Relaxed structures from a DFT study of these cases:
- a 2-atom Au cluster on bare TiN(111), ending in Ti
- a single Au adatom on bare TiN(111), ending in Ti
- a 3-atom Au cluster on bare TiN(111), ending in Ti
- a 4-atom Au cluster on bare TiN(111), ending in Ti
- a 5-atom Au cluster on bare TiN(111), ending in Ti
- a 6-atom Au cluster on bare TiN(111), ending in Ti

They can include metastable forms and reference structures, such as a clean host or a free molecule. Learned potentials proposed many of the starting structures, and made any amorphous part.

A slab (Au2N36O12Ti48, net moment 6.1 μB), relaxed in RPBE with the first 48 atoms held:
98
Lattice="10.3475 0 0 -5.1737 8.9612 0 0 0 26.7" pbc="T T F"
O 1.725 0 2
O 6.898 0 2
O -0.862 1.494 2
O 4.311 1.494 2
O 1.725 2.987 2
O 6.898 2.987 2
O -0.862 4.481 2
O 4.311 4.481 2
O -3.449 5.974 2
O 1.725 5.974 2
O -0.862 7.468 2
O 4.311 7.468 2
Ti 3.449 0 2.95
Ti 8.623 0 2.95
Ti 0.862 1.494 2.95
Ti 6.036 1.494 2.95
Ti -1.725 2.987 2.95
Ti 3.449 2.987 2.95
Ti 0.862 4.481 2.95
Ti 6.036 4.481 2.95
Ti -1.725 5.974 2.95
Ti 3.449 5.974 2.95
Ti -4.312 7.468 2.95
Ti 0.862 7.468 2.95
N 0 0 4.17
N 5.174 0 4.17
N 2.587 1.494 4.17
N 7.761 1.494 4.17
N 0 2.987 4.17
N 5.174 2.987 4.17
N -2.587 4.481 4.17
N 2.587 4.481 4.17
N 0 5.974 4.17
N 5.174 5.974 4.17
N -2.587 7.468 4.17
N 2.587 7.468 4.17
Ti 1.725 0 5.389
Ti 6.898 0 5.389
Ti -0.862 1.494 5.389
Ti 4.311 1.494 5.389
Ti 1.725 2.987 5.389
Ti 6.898 2.987 5.389
Ti -0.862 4.481 5.389
Ti 4.311 4.481 5.389
Ti -3.449 5.974 5.389
Ti 1.725 5.974 5.389
Ti -0.862 7.468 5.389
Ti 4.311 7.468 5.389
N 3.45 0.001 6.661
N 8.623 0 6.66
N 0.864 1.494 6.66
N 6.035 1.494 6.661
N -1.725 2.987 6.66
N 3.45 2.986 6.661
N 0.862 4.481 6.66
N 6.035 4.479 6.66
N -1.725 5.974 6.66
N 3.449 5.975 6.66
N -4.311 7.468 6.66
N 0.862 7.468 6.663
Ti 0.001 0 7.916
Ti 2.588 1.495 7.92
Ti 7.761 1.492 7.919
Ti -0.002 2.987 7.917
Ti 5.172 2.987 7.92
Ti -2.587 4.48 7.916
Ti 2.587 4.481 7.918
Ti 0.001 5.977 7.926
Ti 5.175 5.976 7.917
Ti -2.585 7.467 7.918
Ti 2.584 7.468 7.926
Ti 0.003 8.956 7.922
N 1.727 0.002 9.161
N 6.904 0.009 9.169
N -0.858 1.505 9.155
N 4.31 1.496 9.161
N 1.729 2.978 9.154
N 6.896 2.986 9.161
N -0.864 4.477 9.168
N 4.317 4.472 9.154
N 1.727 5.971 9.185
N 6.886 5.976 9.154
N -0.873 7.468 9.169
N 4.315 7.468 9.168
Ti 3.45 0.008 10.303
Ti 8.636 0.017 10.29
Ti 0.861 1.495 10.298
Ti 6.029 1.497 10.303
Ti 3.448 2.99 10.303
Ti 8.618 2.987 10.307
Ti 0.862 4.458 10.298
Ti 6.036 4.483 10.298
Ti -1.746 5.972 10.29
Ti 3.469 5.964 10.298
Ti -4.309 7.472 10.306
Ti 0.855 7.48 10.31
Au -0.034 5.946 12.399
Au 2.628 7.482 12.399

A slab (Au2N36O12Ti48, net moment 8.7 μB), relaxed in r2SCAN+rVV10 with the first 48 atoms held:
98
Lattice="10.3475 0 0 -5.1737 8.9612 0 0 0 26.7" pbc="T T F"
O 1.725 0 2
O 6.898 0 2
O -0.862 1.494 2
O 4.311 1.494 2
O 1.725 2.987 2
O 6.898 2.987 2
O -0.862 4.481 2
O 4.311 4.481 2
O -3.449 5.974 2
O 1.725 5.974 2
O -0.862 7.468 2
O 4.311 7.468 2
Ti 3.449 0 2.95
Ti 8.623 0 2.95
Ti 0.862 1.494 2.95
Ti 6.036 1.494 2.95
Ti -1.725 2.987 2.95
Ti 3.449 2.987 2.95
Ti 0.862 4.481 2.95
Ti 6.036 4.481 2.95
Ti -1.725 5.974 2.95
Ti 3.449 5.974 2.95
Ti -4.312 7.468 2.95
Ti 0.862 7.468 2.95
N 0 0 4.17
N 5.174 0 4.17
N 2.587 1.494 4.17
N 7.761 1.494 4.17
N 0 2.987 4.17
N 5.174 2.987 4.17
N -2.587 4.481 4.17
N 2.587 4.481 4.17
N 0 5.974 4.17
N 5.174 5.974 4.17
N -2.587 7.468 4.17
N 2.587 7.468 4.17
Ti 1.725 0 5.389
Ti 6.898 0 5.389
Ti -0.862 1.494 5.389
Ti 4.311 1.494 5.389
Ti 1.725 2.987 5.389
Ti 6.898 2.987 5.389
Ti -0.862 4.481 5.389
Ti 4.311 4.481 5.389
Ti -3.449 5.974 5.389
Ti 1.725 5.974 5.389
Ti -0.862 7.468 5.389
Ti 4.311 7.468 5.389
N 3.448 0 6.626
N 8.622 0 6.629
N 0.861 1.493 6.628
N 6.036 1.494 6.626
N -1.724 2.989 6.627
N 3.449 2.987 6.629
N 0.864 4.48 6.628
N 6.037 4.482 6.628
N -1.724 5.975 6.629
N 3.45 5.973 6.628
N 0.863 7.467 6.626
N 6.035 7.468 6.628
Ti -0.001 0 7.869
Ti 5.173 0 7.87
Ti 2.584 1.49 7.866
Ti 7.76 1.498 7.865
Ti 0 2.987 7.867
Ti 5.178 2.988 7.865
Ti -2.586 4.482 7.869
Ti 2.587 4.48 7.869
Ti 0.005 5.974 7.866
Ti 5.174 5.974 7.867
Ti -2.59 7.471 7.867
Ti 2.586 7.463 7.866
N 1.712 0 9.083
N 6.898 0 9.084
N -0.862 1.492 9.08
N 4.312 1.493 9.085
N 1.726 2.988 9.081
N 6.905 2.998 9.08
N -0.864 4.481 9.081
N 4.31 4.48 9.081
N -3.448 5.973 9.082
N 1.732 5.963 9.081
N -0.862 7.468 9.085
N 4.312 7.47 9.08
Ti 3.455 0 10.218
Ti 8.621 0 10.213
Ti 0.862 1.498 10.208
Ti 6.034 1.489 10.212
Ti -1.722 2.985 10.208
Ti 3.45 2.985 10.213
Ti 0.859 4.481 10.208
Ti 6.033 4.479 10.21
Ti -1.722 5.977 10.215
Ti 3.452 5.977 10.208
Ti 0.86 7.474 10.215
Ti 6.037 7.464 10.209
Au 5.203 0.022 12.233
Au 5.263 0.202 14.746

A slab (Au2N36O12Ti48, net moment 7.6 μB), relaxed in RPBE with the first 48 atoms held:
98
Lattice="10.3475 0 0 -5.1737 8.9612 0 0 0 26.7" pbc="T T F"
O 1.725 0 2
O 6.898 0 2
O -0.862 1.494 2
O 4.311 1.494 2
O 1.725 2.987 2
O 6.898 2.987 2
O -0.862 4.481 2
O 4.311 4.481 2
O -3.449 5.974 2
O 1.725 5.974 2
O -0.862 7.468 2
O 4.311 7.468 2
Ti 3.449 0 2.95
Ti 8.623 0 2.95
Ti 0.862 1.494 2.95
Ti 6.036 1.494 2.95
Ti -1.725 2.987 2.95
Ti 3.449 2.987 2.95
Ti 0.862 4.481 2.95
Ti 6.036 4.481 2.95
Ti -1.725 5.974 2.95
Ti 3.449 5.974 2.95
Ti -4.312 7.468 2.95
Ti 0.862 7.468 2.95
N 0 0 4.17
N 5.174 0 4.17
N 2.587 1.494 4.17
N 7.761 1.494 4.17
N 0 2.987 4.17
N 5.174 2.987 4.17
N -2.587 4.481 4.17
N 2.587 4.481 4.17
N 0 5.974 4.17
N 5.174 5.974 4.17
N -2.587 7.468 4.17
N 2.587 7.468 4.17
Ti 1.725 0 5.389
Ti 6.898 0 5.389
Ti -0.862 1.494 5.389
Ti 4.311 1.494 5.389
Ti 1.725 2.987 5.389
Ti 6.898 2.987 5.389
Ti -0.862 4.481 5.389
Ti 4.311 4.481 5.389
Ti -3.449 5.974 5.389
Ti 1.725 5.974 5.389
Ti -0.862 7.468 5.389
Ti 4.311 7.468 5.389
N 3.449 0 6.66
N 8.621 0 6.66
N 0.862 1.494 6.66
N 6.036 1.494 6.66
N -1.724 2.988 6.66
N 3.45 2.986 6.661
N 0.863 4.48 6.66
N 6.036 4.481 6.661
N -1.724 5.976 6.661
N 3.45 5.974 6.66
N -4.312 7.467 6.66
N 0.862 7.468 6.66
Ti -0.001 0 7.919
Ti 5.173 0 7.927
Ti 2.584 1.49 7.92
Ti 7.758 1.498 7.921
Ti 0 2.987 7.92
Ti 5.178 2.987 7.922
Ti -2.586 4.482 7.919
Ti 2.587 4.48 7.92
Ti 0.004 5.974 7.92
Ti 5.174 5.974 7.92
Ti -2.589 7.471 7.92
Ti 2.585 7.464 7.92
N 1.714 0 9.159
N 6.902 0 9.167
N -0.862 1.492 9.16
N 4.309 1.497 9.167
N 1.725 2.989 9.16
N 6.904 2.996 9.16
N -0.864 4.481 9.161
N 4.31 4.481 9.161
N -3.448 5.973 9.161
N 1.73 5.965 9.159
N -0.864 7.465 9.166
N 4.313 7.469 9.159
Ti 3.46 0.001 10.313
Ti 8.63 0 10.301
Ti 0.864 1.492 10.297
Ti 6.029 1.481 10.318
Ti 3.446 2.991 10.302
Ti 8.621 2.987 10.297
Ti 0.863 4.484 10.297
Ti 6.037 4.478 10.298
Ti -1.727 5.971 10.303
Ti 3.447 5.976 10.297
Ti -4.31 7.47 10.297
Ti 0.857 7.478 10.314
Au -0.011 8.948 12.417
Au -0.025 8.928 15.006

A slab (Au3N36O12Ti48, net moment 0.5 μB), relaxed in PBEsol with the first 48 atoms held:
99
Lattice="10.3475 0 0 -5.1737 8.9612 0 0 0 26.7" pbc="T T F"
O 1.725 0 2
O 6.898 0 2
O -0.862 1.494 2
O 4.311 1.494 2
O 1.725 2.987 2
O 6.898 2.987 2
O -0.862 4.481 2
O 4.311 4.481 2
O -3.449 5.974 2
O 1.725 5.974 2
O -0.862 7.468 2
O 4.311 7.468 2
Ti 3.449 0 2.95
Ti 8.623 0 2.95
Ti 0.862 1.494 2.95
Ti 6.036 1.494 2.95
Ti -1.725 2.987 2.95
Ti 3.449 2.987 2.95
Ti 0.862 4.481 2.95
Ti 6.036 4.481 2.95
Ti -1.725 5.974 2.95
Ti 3.449 5.974 2.95
Ti -4.312 7.468 2.95
Ti 0.862 7.468 2.95
N 0 0 4.17
N 5.174 0 4.17
N 2.587 1.494 4.17
N 7.761 1.494 4.17
N 0 2.987 4.17
N 5.174 2.987 4.17
N -2.587 4.481 4.17
N 2.587 4.481 4.17
N 0 5.974 4.17
N 5.174 5.974 4.17
N -2.587 7.468 4.17
N 2.587 7.468 4.17
Ti 1.725 0 5.389
Ti 6.898 0 5.389
Ti -0.862 1.494 5.389
Ti 4.311 1.494 5.389
Ti 1.725 2.987 5.389
Ti 6.898 2.987 5.389
Ti -0.862 4.481 5.389
Ti 4.311 4.481 5.389
Ti -3.449 5.974 5.389
Ti 1.725 5.974 5.389
Ti -0.862 7.468 5.389
Ti 4.311 7.468 5.389
N 3.452 0.002 6.608
N 8.618 0.004 6.612
N 0.859 1.495 6.611
N 6.038 1.499 6.611
N -1.723 2.989 6.613
N 3.455 2.993 6.611
N 0.866 4.48 6.611
N 6.036 4.484 6.612
N -1.72 5.971 6.61
N 3.451 5.975 6.612
N 0.866 7.469 6.612
N 6.031 7.47 6.611
Ti 5.184 0.003 7.833
Ti 10.335 0.003 7.838
Ti 2.586 1.508 7.827
Ti 7.762 1.498 7.846
Ti 0.002 2.984 7.838
Ti 5.176 2.991 7.84
Ti -2.587 4.483 7.841
Ti 2.59 4.478 7.843
Ti 0.004 5.974 7.843
Ti 5.174 5.977 7.843
Ti -2.59 7.457 7.821
Ti 2.589 7.469 7.84
N 1.708 0.004 9.015
N 6.91 0.016 9.059
N 4.319 1.508 9.053
N 9.479 1.497 9.068
N 1.738 2.979 9.06
N 6.907 2.999 9.065
N -0.863 4.484 9.063
N 4.312 4.48 9.065
N 1.733 5.967 9.068
N 6.891 5.976 9.056
N -0.859 7.463 9.058
N 4.307 7.471 9.067
Ti 3.439 0.011 10.096
Ti 0.872 4.467 10.147
Ti 6.04 4.492 10.141
Ti 3.458 5.976 10.147
Ti 0.881 7.481 10.149
Ti 8.621 0.004 10.157
Ti 0.863 1.495 10.154
Ti 6.042 1.507 10.159
Ti -1.716 2.996 10.151
Ti 3.46 2.993 10.159
Ti -1.732 5.97 10.153
Ti -4.311 7.479 10.153
Au 1.863 0.015 12.141
Au 0.003 5.995 12.151
Au -0.163 8.938 12.156

A slab (Au3N36O12Ti48, net moment 1.9 μB), relaxed in PBEsol with the first 48 atoms held:
99
Lattice="10.3475 0 0 -5.1737 8.9612 0 0 0 26.7" pbc="T T F"
O 1.725 0 2
O 6.898 0 2
O -0.862 1.494 2
O 4.311 1.494 2
O 1.725 2.987 2
O 6.898 2.987 2
O -0.862 4.481 2
O 4.311 4.481 2
O -3.449 5.974 2
O 1.725 5.974 2
O -0.862 7.468 2
O 4.311 7.468 2
Ti 3.449 0 2.95
Ti 8.623 0 2.95
Ti 0.862 1.494 2.95
Ti 6.036 1.494 2.95
Ti -1.725 2.987 2.95
Ti 3.449 2.987 2.95
Ti 0.862 4.481 2.95
Ti 6.036 4.481 2.95
Ti -1.725 5.974 2.95
Ti 3.449 5.974 2.95
Ti -4.312 7.468 2.95
Ti 0.862 7.468 2.95
N 0 0 4.17
N 5.174 0 4.17
N 2.587 1.494 4.17
N 7.761 1.494 4.17
N 0 2.987 4.17
N 5.174 2.987 4.17
N -2.587 4.481 4.17
N 2.587 4.481 4.17
N 0 5.974 4.17
N 5.174 5.974 4.17
N -2.587 7.468 4.17
N 2.587 7.468 4.17
Ti 1.725 0 5.389
Ti 6.898 0 5.389
Ti -0.862 1.494 5.389
Ti 4.311 1.494 5.389
Ti 1.725 2.987 5.389
Ti 6.898 2.987 5.389
Ti -0.862 4.481 5.389
Ti 4.311 4.481 5.389
Ti -3.449 5.974 5.389
Ti 1.725 5.974 5.389
Ti -0.862 7.468 5.389
Ti 4.311 7.468 5.389
N 3.452 0.004 6.612
N 8.626 0.001 6.611
N 0.862 1.498 6.611
N 6.039 1.495 6.611
N -1.724 2.988 6.611
N 3.451 2.991 6.609
N 0.861 4.483 6.611
N 6.039 4.483 6.611
N -1.724 5.978 6.612
N 3.451 5.976 6.609
N -4.309 7.471 6.611
N 0.862 7.468 6.61
Ti 0.005 0.005 7.837
Ti 2.583 1.498 7.836
Ti 7.76 1.489 7.84
Ti -0.002 2.989 7.841
Ti 5.178 2.99 7.841
Ti -2.584 4.482 7.837
Ti 2.583 4.483 7.837
Ti -0.002 5.976 7.84
Ti 5.178 5.974 7.842
Ti -2.587 7.476 7.842
Ti 2.584 7.466 7.836
Ti 0.006 8.959 7.837
N 1.735 0.017 9.058
N -0.862 1.496 9.062
N 4.31 1.491 9.053
N 1.716 2.99 9.056
N 6.908 2.982 9.058
N -0.86 4.484 9.062
N 4.31 4.484 9.062
N -3.439 5.987 9.058
N 1.716 5.979 9.057
N -0.863 7.472 9.063
N 4.312 7.477 9.053
N 1.735 8.951 9.058
Ti 3.451 0.009 10.147
Ti 8.624 0.004 10.148
Ti 0.867 1.499 10.138
Ti -1.719 2.993 10.145
Ti 3.461 2.985 10.149
Ti 0.867 4.487 10.135
Ti -1.718 5.977 10.146
Ti 0.866 7.475 10.138
Ti 6.035 1.508 10.151
Ti 6.046 4.487 10.158
Ti 3.461 5.99 10.151
Ti 6.035 7.467 10.151
Au 5.162 2.999 12.183
Au 5.166 5.97 12.183
Au 5.374 4.485 14.355

A slab (Au3N36O12Ti48, net moment 2.1 μB), relaxed in PBEsol with the first 48 atoms held:
99
Lattice="10.3475 0 0 -5.1737 8.9612 0 0 0 26.7" pbc="T T F"
O 1.725 0 2
O 6.898 0 2
O -0.862 1.494 2
O 4.311 1.494 2
O 1.725 2.987 2
O 6.898 2.987 2
O -0.862 4.481 2
O 4.311 4.481 2
O -3.449 5.974 2
O 1.725 5.974 2
O -0.862 7.468 2
O 4.311 7.468 2
Ti 3.449 0 2.95
Ti 8.623 0 2.95
Ti 0.862 1.494 2.95
Ti 6.036 1.494 2.95
Ti -1.725 2.987 2.95
Ti 3.449 2.987 2.95
Ti 0.862 4.481 2.95
Ti 6.036 4.481 2.95
Ti -1.725 5.974 2.95
Ti 3.449 5.974 2.95
Ti -4.312 7.468 2.95
Ti 0.862 7.468 2.95
N 0 0 4.17
N 5.174 0 4.17
N 2.587 1.494 4.17
N 7.761 1.494 4.17
N 0 2.987 4.17
N 5.174 2.987 4.17
N -2.587 4.481 4.17
N 2.587 4.481 4.17
N 0 5.974 4.17
N 5.174 5.974 4.17
N -2.587 7.468 4.17
N 2.587 7.468 4.17
Ti 1.725 0 5.389
Ti 6.898 0 5.389
Ti -0.862 1.494 5.389
Ti 4.311 1.494 5.389
Ti 1.725 2.987 5.389
Ti 6.898 2.987 5.389
Ti -0.862 4.481 5.389
Ti 4.311 4.481 5.389
Ti -3.449 5.974 5.389
Ti 1.725 5.974 5.389
Ti -0.862 7.468 5.389
Ti 4.311 7.468 5.389
N 3.452 0.003 6.613
N 8.628 0.006 6.612
N 0.865 1.497 6.613
N 6.039 1.494 6.613
N -1.721 2.988 6.613
N 3.455 2.986 6.611
N 0.86 4.482 6.612
N 6.038 4.482 6.611
N -1.731 5.977 6.611
N 3.45 5.977 6.609
N -4.311 7.472 6.611
N 0.86 7.471 6.612
Ti 0.006 0.002 7.844
Ti 5.177 -0.001 7.845
Ti 2.592 1.496 7.844
Ti 7.766 1.493 7.843
Ti 0.003 2.991 7.846
Ti 5.181 2.988 7.844
Ti -2.586 4.478 7.842
Ti 2.588 4.468 7.829
Ti -0.017 5.976 7.835
Ti 5.174 5.976 7.839
Ti -2.587 7.474 7.842
Ti 2.587 7.484 7.83
N 1.711 5.977 8.998
N 1.734 0.013 9.064
N 6.904 0.006 9.067
N -0.862 1.493 9.065
N 4.311 1.501 9.065
N 1.731 2.987 9.066
N 6.909 2.979 9.064
N -0.865 4.487 9.066
N 4.315 4.476 9.058
N -3.439 5.979 9.058
N -0.866 7.469 9.066
N 4.314 7.479 9.058
Ti 3.454 0.003 10.143
Ti 0.868 1.501 10.14
Ti 6.041 1.497 10.138
Ti -1.72 2.996 10.142
Ti 3.442 5.98 10.122
Ti 8.627 0.01 10.157
Ti 3.454 2.989 10.154
Ti 0.871 4.509 10.154
Ti 6.034 4.5 10.16
Ti -1.73 5.98 10.156
Ti 0.87 7.451 10.155
Ti 6.032 7.46 10.161
Au 1.848 5.981 12.175
Au 5.037 5.978 12.171
Au 3.446 5.982 14.275

A slab (Au3N36O12Ti48, net moment 2.7 μB), relaxed in PBEsol with the first 48 atoms held:
99
Lattice="10.3475 0 0 -5.1737 8.9612 0 0 0 26.7" pbc="T T F"
O 1.725 0 2
O 6.898 0 2
O -0.862 1.494 2
O 4.311 1.494 2
O 1.725 2.987 2
O 6.898 2.987 2
O -0.862 4.481 2
O 4.311 4.481 2
O -3.449 5.974 2
O 1.725 5.974 2
O -0.862 7.468 2
O 4.311 7.468 2
Ti 3.449 0 2.95
Ti 8.623 0 2.95
Ti 0.862 1.494 2.95
Ti 6.036 1.494 2.95
Ti -1.725 2.987 2.95
Ti 3.449 2.987 2.95
Ti 0.862 4.481 2.95
Ti 6.036 4.481 2.95
Ti -1.725 5.974 2.95
Ti 3.449 5.974 2.95
Ti -4.312 7.468 2.95
Ti 0.862 7.468 2.95
N 0 0 4.17
N 5.174 0 4.17
N 2.587 1.494 4.17
N 7.761 1.494 4.17
N 0 2.987 4.17
N 5.174 2.987 4.17
N -2.587 4.481 4.17
N 2.587 4.481 4.17
N 0 5.974 4.17
N 5.174 5.974 4.17
N -2.587 7.468 4.17
N 2.587 7.468 4.17
Ti 1.725 0 5.389
Ti 6.898 0 5.389
Ti -0.862 1.494 5.389
Ti 4.311 1.494 5.389
Ti 1.725 2.987 5.389
Ti 6.898 2.987 5.389
Ti -0.862 4.481 5.389
Ti 4.311 4.481 5.389
Ti -3.449 5.974 5.389
Ti 1.725 5.974 5.389
Ti -0.862 7.468 5.389
Ti 4.311 7.468 5.389
N 3.451 0.003 6.614
N 0.864 1.497 6.613
N 6.04 1.492 6.612
N -1.723 2.989 6.612
N 3.446 2.99 6.612
N 0.857 4.484 6.612
N 6.038 4.484 6.614
N -1.723 5.981 6.612
N 3.45 5.976 6.612
N -4.307 7.472 6.612
N 0.864 7.47 6.613
N 3.454 8.958 6.612
Ti 0.003 0 7.845
Ti 5.177 0.004 7.845
Ti 2.589 1.498 7.845
Ti 7.77 1.481 7.835
Ti -0.002 2.99 7.845
Ti 5.168 2.978 7.832
Ti -2.582 4.491 7.84
Ti 2.571 4.483 7.835
Ti -0.001 5.977 7.846
Ti 5.18 5.984 7.84
Ti -2.585 7.471 7.845
Ti 2.59 7.468 7.846
N 6.902 2.989 9.012
N 4.311 4.485 9.012
N 1.726 0.001 9.066
N 6.903 0.001 9.063
N -0.857 1.489 9.068
N 4.315 1.499 9.071
N 1.723 2.991 9.063
N -0.86 4.491 9.068
N -3.446 5.98 9.065
N 1.718 5.976 9.068
N -0.862 7.469 9.065
N 4.319 7.475 9.068
Ti 3.456 0.012 10.141
Ti 0.867 1.501 10.142
Ti 8.608 2.986 10.148
Ti 3.455 5.96 10.148
Ti 0.866 7.475 10.142
Ti 6.062 1.505 10.151
Ti 3.446 3.016 10.151
Ti 0.854 4.481 10.152
Ti 6.036 4.481 10.165
Ti -1.724 5.985 10.152
Ti -4.302 7.474 10.152
Ti 3.453 8.954 10.152
Au 6.904 2.981 12.187
Au 4.306 4.483 12.187
Au 5.775 4.025 14.333

A slab (Au3N36O12Ti48, net moment 3.7 μB), relaxed in PBEsol with the first 48 atoms held:
99
Lattice="10.3475 0 0 -5.1737 8.9612 0 0 0 26.7" pbc="T T F"
O 1.725 0 2
O 6.898 0 2
O -0.862 1.494 2
O 4.311 1.494 2
O 1.725 2.987 2
O 6.898 2.987 2
O -0.862 4.481 2
O 4.311 4.481 2
O -3.449 5.974 2
O 1.725 5.974 2
O -0.862 7.468 2
O 4.311 7.468 2
Ti 3.449 0 2.95
Ti 8.623 0 2.95
Ti 0.862 1.494 2.95
Ti 6.036 1.494 2.95
Ti -1.725 2.987 2.95
Ti 3.449 2.987 2.95
Ti 0.862 4.481 2.95
Ti 6.036 4.481 2.95
Ti -1.725 5.974 2.95
Ti 3.449 5.974 2.95
Ti -4.312 7.468 2.95
Ti 0.862 7.468 2.95
N 0 0 4.17
N 5.174 0 4.17
N 2.587 1.494 4.17
N 7.761 1.494 4.17
N 0 2.987 4.17
N 5.174 2.987 4.17
N -2.587 4.481 4.17
N 2.587 4.481 4.17
N 0 5.974 4.17
N 5.174 5.974 4.17
N -2.587 7.468 4.17
N 2.587 7.468 4.17
Ti 1.725 0 5.389
Ti 6.898 0 5.389
Ti -0.862 1.494 5.389
Ti 4.311 1.494 5.389
Ti 1.725 2.987 5.389
Ti 6.898 2.987 5.389
Ti -0.862 4.481 5.389
Ti 4.311 4.481 5.389
Ti -3.449 5.974 5.389
Ti 1.725 5.974 5.389
Ti -0.862 7.468 5.389
Ti 4.311 7.468 5.389
N 3.45 0.001 6.611
N 0.858 1.494 6.611
N 6.035 1.494 6.611
N -1.726 2.989 6.612
N 3.45 2.986 6.611
N 0.861 4.479 6.612
N 6.038 4.484 6.611
N -1.722 5.975 6.612
N 3.451 5.974 6.612
N -4.312 7.47 6.612
N 0.864 7.464 6.611
N 3.448 8.959 6.612
Ti 10.342 0.001 7.839
Ti 2.582 1.493 7.84
Ti 7.76 1.494 7.837
Ti -0.006 2.986 7.839
Ti 5.176 2.991 7.839
Ti -2.585 4.486 7.839
Ti 2.587 4.48 7.837
Ti 0.003 5.97 7.839
Ti 5.177 5.978 7.839
Ti -2.587 7.468 7.837
Ti 2.588 7.462 7.839
Ti 0.002 8.957 7.84
N 1.71 0 9.057
N 4.311 1.494 9.071
N 9.467 1.494 9.059
N 1.71 2.987 9.057
N 6.906 2.999 9.057
N -0.862 4.481 9.068
N 4.318 4.493 9.057
N -3.44 5.99 9.059
N 1.734 5.958 9.059
N -0.855 7.455 9.057
N 4.311 7.468 9.068
N 1.732 8.949 9.057
Ti 0.845 1.494 10.143
Ti 6.057 1.494 10.145
Ti 3.439 3.005 10.145
Ti 6.044 4.495 10.143
Ti 0.871 7.453 10.143
Ti -1.735 8.943 10.145
Ti 8.619 0.001 10.152
Ti 8.619 2.987 10.153
Ti 0.865 4.478 10.153
Ti -1.723 5.978 10.153
Ti 3.451 5.971 10.153
Ti -4.309 7.471 10.153
Au 5.168 0.007 12.164
Au 2.596 1.492 12.164
Au 5.168 2.977 12.164

A slab (Au3N36O12Ti48, net moment 3.7 μB), relaxed in PBEsol with the first 48 atoms held:
99
Lattice="10.3475 0 0 -5.1737 8.9612 0 0 0 26.7" pbc="T T F"
O 1.725 0 2
O 6.898 0 2
O -0.862 1.494 2
O 4.311 1.494 2
O 1.725 2.987 2
O 6.898 2.987 2
O -0.862 4.481 2
O 4.311 4.481 2
O -3.449 5.974 2
O 1.725 5.974 2
O -0.862 7.468 2
O 4.311 7.468 2
Ti 3.449 0 2.95
Ti 8.623 0 2.95
Ti 0.862 1.494 2.95
Ti 6.036 1.494 2.95
Ti -1.725 2.987 2.95
Ti 3.449 2.987 2.95
Ti 0.862 4.481 2.95
Ti 6.036 4.481 2.95
Ti -1.725 5.974 2.95
Ti 3.449 5.974 2.95
Ti -4.312 7.468 2.95
Ti 0.862 7.468 2.95
N 0 0 4.17
N 5.174 0 4.17
N 2.587 1.494 4.17
N 7.761 1.494 4.17
N 0 2.987 4.17
N 5.174 2.987 4.17
N -2.587 4.481 4.17
N 2.587 4.481 4.17
N 0 5.974 4.17
N 5.174 5.974 4.17
N -2.587 7.468 4.17
N 2.587 7.468 4.17
Ti 1.725 0 5.389
Ti 6.898 0 5.389
Ti -0.862 1.494 5.389
Ti 4.311 1.494 5.389
Ti 1.725 2.987 5.389
Ti 6.898 2.987 5.389
Ti -0.862 4.481 5.389
Ti 4.311 4.481 5.389
Ti -3.449 5.974 5.389
Ti 1.725 5.974 5.389
Ti -0.862 7.468 5.389
Ti 4.311 7.468 5.389
N 3.447 0 6.611
N 8.625 0.003 6.611
N 0.865 1.494 6.612
N 6.035 1.496 6.612
N -1.724 2.989 6.611
N 3.452 2.985 6.611
N 0.863 4.482 6.61
N 6.036 4.477 6.611
N -1.726 5.972 6.612
N 3.449 5.974 6.61
N 0.859 7.467 6.611
N 6.034 7.468 6.61
Ti 0.001 0.003 7.843
Ti 5.172 0 7.837
Ti 2.588 1.495 7.84
Ti 7.762 1.495 7.838
Ti 0.006 2.987 7.836
Ti 5.174 2.986 7.841
Ti 2.589 4.476 7.836
Ti 7.758 4.48 7.84
Ti -0.003 5.974 7.842
Ti 5.176 5.969 7.836
Ti -2.591 7.462 7.836
Ti 2.584 7.472 7.835
N 6.89 0.015 9.046
N 1.729 0.001 9.067
N -0.856 1.507 9.062
N 4.311 1.494 9.064
N 1.739 2.987 9.05
N 6.898 2.988 9.064
N -0.866 4.477 9.066
N 4.317 4.472 9.055
N 1.727 5.967 9.067
N 6.891 5.962 9.05
N -0.877 7.469 9.061
N 4.316 7.462 9.066
Ti 8.61 0.01 10.136
Ti 0.869 1.505 10.15
Ti 3.45 2.99 10.149
Ti 0.863 4.468 10.149
Ti 6.034 4.481 10.15
Ti -1.737 5.974 10.15
Ti -4.299 7.461 10.149
Ti 0.86 7.484 10.136
Ti 3.448 0.003 10.158
Ti 6.034 1.498 10.151
Ti -1.726 2.99 10.158
Ti 3.454 5.966 10.151
Au 0.066 6.005 12.148
Au 5.112 8.918 12.148
Au 2.587 7.463 12.193
